Relaxed structures: P63/m Ca5P3O12F(11-20) on P21/c HfO2(10-1)

1 cell of Ca5P3O12F(11-20) on 3 of HfO2(10-1), with [0001] along [101]; the film is strained by −2.3% and −3.9% in the plane and +2.6% along its normal. The learned potential PET-MAD placed the film on the substrate, for up to three pairs of terminations. DFT then relaxed up to 6 Å on each side of the interface, with the rest of the substrate held and the rest of the film rigid, and the same atoms of each slab alone.

The interface (40 Ca, 8 F, 60 Hf, 216 O and 24 P atoms), relaxed in r2SCAN+rVV10:
348
Lattice="0 6.7011 0 -15.5113 0 0 0 0 53.76" pbc="T T F"
O -10.751 5.865 6.83
O -5.58 5.865 6.83
O -0.41 5.865 6.83
O -11.565 2.889 7.737
O -6.394 2.889 7.737
O -1.224 2.889 7.737
Hf -10.513 0.942 7.767
Hf -5.342 0.942 7.767
Hf -0.172 0.942 7.767
O -14.281 2.549 7.951
O -9.11 2.549 7.951
O -3.94 2.549 7.951
Hf -15.421 4.399 8.146
Hf -10.25 4.399 8.146
Hf -5.08 4.399 8.146
O -14.543 6.367 8.789
O -9.373 6.367 8.789
O -4.202 6.367 8.789
O -12.014 0.722 8.997
O -6.844 0.722 8.997
O -1.673 0.722 8.997
Hf -12.768 2.687 9.437
Hf -7.597 2.687 9.437
Hf -2.427 2.687 9.437
O -11.66 4.677 9.64
O -6.49 4.677 9.64
O -1.319 4.677 9.64
O -14.179 4.205 9.978
O -9.009 4.205 9.978
O -3.838 4.205 9.978
Hf -13.133 6.146 10.19
Hf -7.963 6.146 10.19
Hf -2.792 6.146 10.19
O -13.798 1.393 10.718
O -8.628 1.393 10.718
O -3.457 1.393 10.718
O -11.219 2.514 10.911
O -6.049 2.514 10.911
O -0.878 2.514 10.911
Hf -10.558 4.398 11.555
Hf -5.387 4.398 11.555
Hf -0.217 4.398 11.555
O -11.582 6.389 11.707
O -6.411 6.389 11.707
O -1.241 6.389 11.707
O -14.257 5.922 11.976
O -9.086 5.922 11.976
O -3.916 5.922 11.976
Hf -15.302 1.22 12.082
Hf -10.132 1.22 12.082
Hf -4.961 1.22 12.082
O -14.664 3.136 12.747
O -9.493 3.136 12.747
O -4.323 3.136 12.747
O -12.078 4.235 12.909
O -6.908 4.235 12.909
O -1.737 4.235 12.909
Hf -12.712 6.173 13.544
Hf -7.542 6.173 13.544
Hf -2.371 6.173 13.544
O -11.675 1.446 13.684
O -6.504 1.446 13.684
O -1.334 1.446 13.684
O -14.178 0.967 13.947
O -9.007 0.967 13.947
O -3.837 0.967 13.947
Hf -13.14 2.941 14.087
Hf -7.97 2.941 14.087
Hf -2.799 2.941 14.087
O -13.774 4.879 14.721
O -8.604 4.879 14.721
O -3.433 4.879 14.721
O -11.189 5.977 14.884
O -6.018 5.977 14.884
O -0.848 5.977 14.884
Hf -10.555 1.214 15.518
Hf -5.385 1.214 15.518
Hf -0.214 1.214 15.518
O -11.592 3.188 15.658
O -6.422 3.188 15.658
O -1.252 3.188 15.658
O -14.26 2.709 15.921
O -9.089 2.709 15.921
O -3.919 2.709 15.921
Hf -15.297 4.683 16.061
Hf -10.127 4.683 16.061
Hf -4.956 4.683 16.061
O -14.664 6.621 16.696
O -9.493 6.621 16.696
O -4.323 6.621 16.696
O -12.078 1.018 16.858
O -6.908 1.018 16.858
O -1.737 1.018 16.858
Hf -12.712 2.956 17.493
Hf -7.542 2.956 17.493
Hf -2.371 2.956 17.493
O -11.675 4.93 17.633
O -6.504 4.93 17.633
O -1.334 4.93 17.633
O -14.178 4.452 17.895
O -9.007 4.452 17.895
O -3.837 4.452 17.895
Hf -13.14 6.426 18.036
Hf -7.97 6.426 18.036
Hf -2.799 6.426 18.036
O -13.774 1.662 18.67
O -8.604 1.662 18.67
O -3.433 1.662 18.67
O -11.189 2.761 18.833
O -6.018 2.761 18.833
O -0.848 2.761 18.833
Hf -10.555 4.698 19.467
Hf -5.385 4.698 19.467
Hf -0.214 4.698 19.467
O -11.592 6.673 19.607
O -6.422 6.673 19.607
O -1.252 6.673 19.607
O -14.26 6.194 19.87
O -9.089 6.194 19.87
O -3.919 6.194 19.87
Hf -15.297 1.467 20.01
Hf -10.127 1.467 20.01
Hf -4.956 1.467 20.01
O -14.664 3.404 20.645
O -9.493 3.404 20.645
O -4.323 3.404 20.645
O -12.078 4.503 20.807
O -6.908 4.503 20.807
O -1.737 4.503 20.807
Hf -7.574 6.431 21.449
O -6.523 1.709 21.548
Hf -12.71 6.427 21.482
Hf -2.352 6.421 21.476
O -11.682 1.724 21.607
O -1.325 1.655 21.594
O -3.834 1.229 21.841
O -14.192 1.236 21.89
O -9.01 1.251 21.855
Hf -13.15 3.232 22.029
Hf -7.985 3.244 21.965
Hf -2.776 3.204 21.95
O -8.63 5.138 22.62
O -3.462 5.134 22.59
O -13.783 5.138 22.652
O -11.188 6.28 22.846
O -6.085 6.26 22.839
O -0.918 6.225 22.957
Hf -5.398 1.518 23.333
Hf -10.545 1.487 23.435
Hf -0.202 1.461 23.461
O -6.439 3.423 23.515
O -1.252 3.401 23.455
O -11.547 3.458 23.605
O -3.947 3.003 23.79
O -14.22 2.978 23.933
O -9.066 2.98 23.876
Hf -4.956 4.994 23.989
Hf -15.275 4.909 24.137
Hf -10.133 5.026 24.125
O -4.312 0.271 24.522
O -14.619 0.196 24.643
O -9.327 0.252 24.601
O -11.935 1.321 24.892
O -6.695 1.27 24.893
O -1.67 1.311 24.959
Hf -7.644 3.202 25.294
Hf -2.474 3.259 25.261
Hf -12.616 3.33 25.496
O -11.627 5.294 25.518
O -6.35 4.874 25.635
O -3.649 4.89 25.667
O -1 4.424 25.751
O -8.854 4.78 25.811
O -14.016 4.811 25.871
Hf -7.816 6.664 25.938
Hf -13.092 0.069 25.952
Hf -3.036 0.315 26.055
O -8.295 1.839 26.675
O -13.612 2.005 26.69
O -3.426 2.187 26.736
F -11.126 3.008 27.003
O -1.473 6.584 27.418
Ca -5.064 4.378 27.513
Ca -15.42 4.1 27.641
O -6.917 6.124 27.926
O -3.789 6.177 28.002
O -12.633 6.626 28.151
O -13.304 4.296 28.553
P -2.336 6.024 28.553
Ca -12.475 2.252 28.671
Ca -8.759 2.686 28.659
O -6.449 2.852 28.772
O -1.975 4.571 28.865
P -13.474 5.699 29.108
O -14.949 6.031 29.131
O -0.243 2.467 29.27
O -8.569 4.819 29.303
P -7.661 6.058 29.276
O -8.6 0.56 29.428
O -2.28 0.145 29.841
Ca -2.59 2.483 29.759
Ca -10.545 5.891 29.839
O -4.55 3.923 29.914
O -4.665 1.465 29.989
P -5.54 2.715 30.001
O -11.008 3.682 30.152
O -11.1 1.27 30.435
O -12.872 5.854 30.52
O -6.748 5.996 30.526
O -13.597 2.427 30.638
P -15.134 2.493 30.651
Ca -4.429 6.073 30.931
P -10.618 2.558 31.115
Ca -0.675 5.901 31.155
O -9.103 2.586 31.321
O -6.332 2.71 31.326
O -15.497 3.781 31.425
O -0.099 1.329 31.528
O -9.438 5.945 31.911
Ca -7.719 0.939 32.116
F -2.708 2.551 32.084
Ca -12.99 0.884 32.236
Ca -13.069 4.229 32.202
Ca -7.76 4.286 32.18
F -2.636 5.744 32.297
O -11.342 2.67 32.465
O -5.283 0.468 32.98
O -5.293 4.72 32.982
O -14.414 5.929 33.001
O -11.681 5.914 33.072
Ca -4.56 2.586 33.346
P -10.172 5.941 33.275
Ca -0.824 2.588 33.4
O -14.058 2.595 33.594
P -5.735 5.94 33.8
O -7.267 5.951 33.806
O -7.849 2.591 33.919
O -9.736 0.463 34.086
O -9.713 4.711 34.065
P -15.307 5.938 34.24
O -0.698 0.475 34.251
O -0.695 4.702 34.258
Ca -2.726 5.937 34.528
Ca -10.32 2.592 34.621
O -12.346 1.353 34.898
P -13.25 2.591 34.91
O -12.351 3.828 34.891
O -3.309 1.363 35.07
O -3.33 3.817 35.084
O -5.197 5.936 35.232
P -7.309 2.588 35.349
O -5.777 2.578 35.341
O -14.498 5.933 35.555
Ca -12.22 5.942 35.751
Ca -8.479 5.941 35.804
P -2.872 2.588 35.876
O -1.361 2.577 36.077
O -7.786 3.814 36.141
O -7.763 1.362 36.15
O -14.136 2.6 36.154
O -1.698 5.942 36.694
F -10.431 2.588 36.923
Ca -5.263 0.911 36.966
Ca -0.023 0.918 36.966
Ca -5.249 4.268 36.964
Ca -0.041 4.262 36.969
F -10.367 5.935 37.007
O -3.591 2.59 37.238
O -13.035 0.465 37.78
O -13.012 4.713 37.792
O -6.664 5.929 37.778
O -3.928 5.951 37.856
Ca -12.316 2.586 38.128
P -2.417 5.941 38.057
Ca -8.579 2.588 38.182
O -6.303 2.595 38.376
P -13.491 5.94 38.582
O -15.022 5.951 38.588
O -0.093 2.591 38.7
O -1.958 4.711 38.847
O -1.98 0.463 38.868
O -8.454 0.475 39.033
O -8.451 4.702 39.04
P -7.551 5.938 39.022
Ca -10.482 5.937 39.31
Ca -2.564 2.592 39.403
O -4.591 1.353 39.68
P -5.494 2.591 39.691
O -4.595 3.828 39.673
O -11.064 1.363 39.852
O -11.086 3.817 39.866
O -12.953 5.936 40.014
P -15.064 2.588 40.131
O -13.533 2.578 40.123
O -6.742 5.933 40.336
Ca -4.464 5.942 40.533
Ca -0.723 5.941 40.586
P -10.628 2.588 40.658
O -9.116 2.577 40.859
O -6.372 2.616 40.942
O -15.505 3.827 40.931
O -0.029 1.378 40.951
O -9.437 5.998 41.384
Ca -7.722 0.894 41.742
F -2.697 2.684 41.743
Ca -7.822 4.219 41.734
Ca -13.061 4.258 41.721
F -2.585 6.189 41.742
Ca -13.018 0.93 41.792
O -11.359 2.586 42.015
O -5.367 0.553 42.61
O -5.012 4.838 42.589
O -11.676 5.886 42.561
O -14.417 5.979 42.632
P -10.155 5.904 42.731
Ca -0.868 2.608 43.048
Ca -4.573 2.664 43.053
O -14.07 2.669 43.275
O -7.216 5.769 43.347
O -7.863 2.416 43.449
O -9.687 4.624 43.423
P -5.699 5.964 43.392
O -9.735 0.364 43.63
O -0.78 4.758 43.735
P -15.307 5.903 43.88
Ca -2.839 5.897 43.938
O -0.684 0.476 44.019
Ca -10.243 2.55 44.088
O -12.296 1.303 44.307
P -13.176 2.547 44.546
O -12.223 3.747 44.57
O -3.305 1.368 44.733
O -3.23 3.816 44.701
O -5.16 6.009 44.816
P -7.423 2.484 44.938
O -5.942 2.879 44.968
Ca -12.165 5.904 45.036
O -14.477 5.875 45.185
Ca -8.543 5.745 45.278
O -7.499 1.095 45.644
P -2.856 2.628 45.595
O -8.374 3.46 45.633
O -13.938 2.405 45.847
O -1.339 2.609 45.761
Ca -15.508 1.017 46.175
Ca -5.208 1.111 46.153
F -10.457 6.002 46.331
O -3.591 2.495 46.922

The strained slab of P63/m Ca5P3O12F(11-20) alone (40 Ca, 8 F, 96 O and 24 P atoms), relaxed in r2SCAN+rVV10:
168
Lattice="0 6.7011 0 -15.5113 0 0 0 0 33.6" pbc="T T F"
O -1.385 6.255 6.889
O -3.903 6.266 7.308
F -10.344 2.623 7.447
Ca -0.114 4.495 7.444
Ca -4.991 4.388 7.525
P -2.522 5.916 7.834
O -2.457 4.332 8.04
O -6.67 5.682 7.988
O -12.582 0.162 8.085
O -13.334 4.463 8.081
Ca -12.278 2.418 8.437
O -6.266 2.635 8.514
Ca -8.552 2.553 8.637
P -13.44 5.833 8.816
O -0.233 2.758 8.922
O -14.944 6.133 8.882
O -8.501 0.378 9.083
P -7.557 5.866 9.19
O -2.348 6.561 9.257
O -8.498 4.655 9.397
Ca -2.494 2.337 9.607
Ca -10.527 5.91 9.59
P -5.479 2.61 9.834
O -4.547 3.859 9.784
O -4.547 1.406 9.931
O -11.1 3.745 10.111
O -11.118 1.291 10.239
O -13.648 2.399 10.348
P -15.16 2.637 10.327
O -12.917 5.776 10.279
O -6.755 6.002 10.522
Ca -4.416 5.996 10.745
Ca -0.692 6.008 10.817
P -10.644 2.557 10.956
O -0.369 1.499 11.077
O -9.124 2.54 11.116
O -6.387 2.642 11.072
O -15.442 3.902 11.162
O -9.46 5.97 11.693
F -2.708 2.725 11.889
Ca -7.793 4.289 11.929
Ca -12.956 0.866 11.973
Ca -7.736 0.922 11.985
Ca -13.057 4.237 11.97
F -2.587 5.962 12.046
O -11.355 2.612 12.315
O -5.279 0.475 12.78
O -5.275 4.723 12.774
O -14.436 5.975 12.766
O -11.689 5.914 12.87
Ca -4.565 2.59 13.128
P -10.177 5.945 13.057
Ca -0.828 2.592 13.182
O -14.063 2.599 13.377
P -5.74 5.944 13.582
O -7.271 5.956 13.588
O -7.853 2.595 13.701
O -9.718 4.715 13.847
O -9.74 0.467 13.868
O -0.703 0.48 14.033
O -0.7 4.706 14.04
P -15.312 5.943 14.022
Ca -2.731 5.941 14.31
Ca -10.325 2.596 14.403
O -12.351 1.357 14.681
P -13.255 2.595 14.692
O -12.356 3.832 14.674
O -3.313 1.367 14.852
O -3.335 3.822 14.866
O -5.202 5.941 15.014
P -7.313 2.593 15.131
O -5.782 2.583 15.123
O -14.502 5.937 15.337
Ca -12.225 5.946 15.534
Ca -8.483 5.946 15.586
P -2.877 2.593 15.659
O -7.768 1.366 15.932
O -14.141 2.605 15.936
O -1.365 2.581 15.86
O -7.791 3.818 15.924
O -1.703 5.946 16.477
Ca -5.268 0.915 16.748
Ca -0.028 0.922 16.748
F -10.436 2.592 16.705
Ca -5.254 4.272 16.747
Ca -0.046 4.266 16.751
F -10.371 5.94 16.789
O -3.595 2.594 17.02
O -13.04 0.469 17.563
O -13.017 4.718 17.574
O -6.668 5.933 17.56
O -3.933 5.955 17.638
P -2.421 5.945 17.839
Ca -12.321 2.59 17.91
Ca -8.584 2.592 17.964
O -6.307 2.599 18.159
P -13.495 5.944 18.364
O -15.027 5.956 18.37
O -0.098 2.595 18.483
O -1.984 0.467 18.65
O -1.962 4.715 18.629
O -8.459 0.48 18.815
O -8.456 4.706 18.822
P -7.556 5.943 18.804
Ca -10.487 5.941 19.092
Ca -2.569 2.596 19.185
O -4.596 1.357 19.462
P -5.499 2.595 19.473
O -4.6 3.832 19.455
O -11.069 1.367 19.634
O -11.091 3.822 19.648
O -12.958 5.941 19.796
P -15.069 2.593 19.913
O -13.537 2.583 19.905
O -6.747 5.937 20.119
Ca -4.469 5.946 20.315
P -10.632 2.593 20.44
Ca -0.728 5.946 20.368
O -9.121 2.581 20.642
O -0.034 1.382 20.733
O -6.376 2.62 20.724
O 0.001 3.831 20.713
O -9.442 6.002 21.166
Ca -7.727 0.899 21.525
F -2.702 2.688 21.525
Ca -7.827 4.223 21.517
Ca -13.066 4.263 21.503
F -2.589 6.193 21.524
Ca -13.023 0.934 21.574
O -11.364 2.59 21.797
O -11.681 5.891 22.343
O -5.372 0.557 22.392
O -5.017 4.842 22.372
O -14.422 5.984 22.415
P -10.159 5.908 22.513
Ca -0.873 2.612 22.83
Ca -4.577 2.669 22.835
O -14.074 2.673 23.057
O -7.221 5.773 23.129
O -7.868 2.421 23.232
O -9.692 4.628 23.205
P -5.703 5.968 23.174
O -9.74 0.369 23.412
O -0.785 4.762 23.517
P -15.312 5.908 23.663
Ca -2.844 5.901 23.721
O -0.689 0.48 23.801
Ca -10.248 2.555 23.87
O -12.301 1.307 24.089
P -13.181 2.551 24.328
O -12.227 3.751 24.352
O -3.309 1.373 24.516
O -3.235 3.821 24.483
O -5.164 6.014 24.598
P -7.428 2.489 24.721
O -5.947 2.884 24.75
Ca -12.169 5.909 24.818
O -14.482 5.879 24.967
Ca -8.548 5.749 25.061
O -7.504 1.099 25.426
P -2.861 2.632 25.378
O -8.379 3.464 25.415
O -1.344 2.613 25.544
O -13.942 2.409 25.63
Ca -5.213 1.115 25.935
Ca -0.001 1.022 25.957
F -10.462 6.006 26.113
O -3.596 2.5 26.704
